Relaxed structures: β-Al0.25Ga1.75O3/β-Al1.5In0.5O3 on β-Al0.75In0.5Ga0.75O3(001)

Each layer is strained to the substrate's lattice, and an alloy is one ordered cell. In a superlattice, the layers' middles were held while the interfaces relaxed.

A superlattice of the two layers (Al18Ga17In5O60), relaxed in r2SCAN:
100
Lattice="12.45 0 0 0 3.084 0 5.7949 0 27.9221" pbc="T T T"
O 1.768 0 0.497
O 8.042 1.542 0.661
Ga 11.059 0 1.152
Ga 4.913 1.542 1.251
O 5.918 0 1.477
O 12.028 1.542 1.468
Ga 1.533 1.542 1.672
Al 7.777 0 1.765
O 9.615 0 2.366
O 3.442 1.542 2.403
O 1.373 0 3.125
O 7.594 1.542 3.122
Ga 3.273 0 3.82
Ga 9.489 1.542 3.795
O 5.228 0 4.116
O 11.415 1.542 4.115
Ga 12.409 0 4.372
Ga 6.223 1.542 4.41
O 9.162 0 4.935
O 2.99 1.542 4.972
O 12.875 0 6.144
O 6.626 1.542 6.202
Ga 9.631 0 6.71
Ga 3.483 1.542 6.742
O 4.482 0 7.008
O 10.621 1.542 6.984
Al 6.345 0 7.294
Ga 12.576 1.542 7.289
O 8.193 0 7.92
O 2.05 1.542 7.96
O 12.416 0 8.696
O 6.172 1.542 8.66
Ga 8.066 1.542 9.342
Ga 14.339 0 9.376
O 10.006 1.542 9.646
O 3.824 0 9.674
Ga 10.991 0 9.922
Ga 4.829 1.542 9.989
O 7.723 0 10.484
O 14.055 1.542 10.519
O 11.412 0 11.702
O 5.266 1.542 11.797
Ga 8.177 0 12.265
Ga 14.614 1.542 12.256
O 9.155 1.542 12.496
O 3.148 0 12.599
Ga 11.067 1.542 12.832
Al 5.034 0 12.927
O 13.114 1.542 13.379
O 6.843 0 13.583
O 10.858 0 14.241
O 4.912 1.542 14.323
In 13.01 0 14.888
Al 6.758 1.542 15.002
O 8.645 1.542 15.214
O 15.152 0 15.291
Al 9.538 0 15.495
Al 3.576 1.542 15.523
O 6.557 0 16.134
O 12.594 1.542 16.191
O 9.953 0 17.224
O 4.023 1.542 17.207
Al 13.088 1.542 17.833
Al 7 0 17.879
O 13.935 0 18.129
O 7.885 1.542 18.113
Al 9.736 1.542 18.35
In 16.119 0 18.558
O 11.657 1.542 18.895
O 5.779 0 19.223
O 9.561 0 19.769
O 16.133 1.542 20.097
In 11.671 0 20.433
Al 5.604 1.542 20.642
O 13.856 0 20.863
O 7.455 1.542 20.879
Al 8.329 0 21.107
Al 14.708 1.542 21.175
O 5.357 0 21.763
O 11.363 1.542 21.774
O 8.733 0 22.847
O 15.177 1.542 22.835
Al 11.832 1.542 23.435
Al 5.761 0 23.502
O 12.678 0 23.744
O 6.637 1.542 23.741
Al 8.5 1.542 23.976
In 14.834 0 24.179
O 10.419 1.542 24.537
O 16.969 0 24.814
O 8.325 0 25.387
O 14.866 1.542 25.717
In 10.446 0 26.096
Al 16.794 1.542 26.189
O 12.639 0 26.518
O 6.194 1.542 26.498
Al 7.082 0 26.702
Al 13.48 1.542 26.873
O 16.505 0 27.276
O 10.135 1.542 27.444
